Relaxed crystal structures

CuAl5 (P4/mmm), relaxed in LDA:
{"group": "P4/mmm", "cell": {"a": 2.795, "c": 11.345}, "sites": [["Cu", "1a", 0, 0, 0], ["Al", "1d", 0.5, 0.5, 0.5], ["Al", "2g", 0, 0, 0.3236], ["Al", "2h", 0.5, 0.5, 0.1431]]}
